Relaxed structures: YMoSe3

A uniaxial stress strained YMoSe3 along [11-20]. Positive strain is tensile. Indices refer to the conventional cell of the ordered crystal (P3m1). The atoms and the rest of the lattice relaxed, so that the only stress is the imposed one.

YMoSe3 (P3m1), -1.5% uniaxial strain along [11-20], spin-polarized, relaxed in PBE+D3(BJ) (VASP):
{"group": "Cm", "cell": {"a": 6.884, "b": 3.887, "c": 9.551, "beta": 90.08}, "sites": [["Mo", "2a", 0.3307, 0, 0.3869], ["Se", "2a", 0.0008, 0, 0.2886], ["Se", "2a", 0.1706, 0.5, 0.9877], ["Se", "2a", 0.3307, 0, 0.6408], ["Y", "2a", 0.0005, 0, 0.8285]]}

YMoSe3 (P3m1), -0.75% uniaxial strain along [11-20], spin-polarized, relaxed in PBE+D3(BJ) (VASP):
{"group": "Cm", "cell": {"a": 6.859, "b": 3.916, "c": 9.539, "beta": 90.05}, "sites": [["Mo", "2a", 0.332, 0, 0.3867], ["Se", "2a", 0.0003, 0, 0.2889], ["Se", "2a", 0.1687, 0.5, 0.9875], ["Se", "2a", 0.332, 0, 0.6408], ["Y", "2a", 0.0003, 0, 0.8285]]}

YMoSe3 (P3m1), +0.75% uniaxial strain along [11-20], spin-polarized, relaxed in PBE+D3(BJ) (VASP):
{"group": "Cm", "cell": {"a": 6.812, "b": 3.976, "c": 9.511, "beta": 90.06}, "sites": [["Mo", "2a", 0.1655, 0.5, 0.3862], ["Se", "2a", 0.0004, 0, 0.2896], ["Se", "2a", 0.1652, 0.5, 0.641], ["Se", "2a", 0.3353, 0, 0.987], ["Y", "2a", 0.0002, 0, 0.8286]]}

YMoSe3 (P3m1), +1.5% uniaxial strain along [11-20], spin-polarized, relaxed in PBE+D3(BJ) (VASP):
{"group": "Cm", "cell": {"a": 6.79, "b": 4.005, "c": 9.495, "beta": 90.17}, "sites": [["Mo", "2a", 0.1643, 0.5, 0.3859], ["Se", "2a", 0.0007, 0, 0.29], ["Se", "2a", 0.1637, 0.5, 0.6411], ["Se", "2a", 0.3376, 0, 0.9868], ["Y", "2a", 0.0004, 0, 0.8286]]}

YMoSe3 (P3m1), +1.5% uniaxial strain along [11-20], other dimensions held, spin-polarized, relaxed in PBE+D3(BJ) (VASP):
{"group": "Cm", "cell": {"a": 6.835, "b": 4.005, "c": 9.524, "beta": 90.0}, "sites": [["Mo", "2a", 0.1654, 0.5, 0.6136], ["Se", "2a", 0.0011, 0, 0.7083], ["Se", "2a", 0.1647, 0.5, 0.359], ["Se", "2a", 0.3354, 0, 0.0148], ["Y", "2a", 0.4999, 0.5, 0.1719]]}
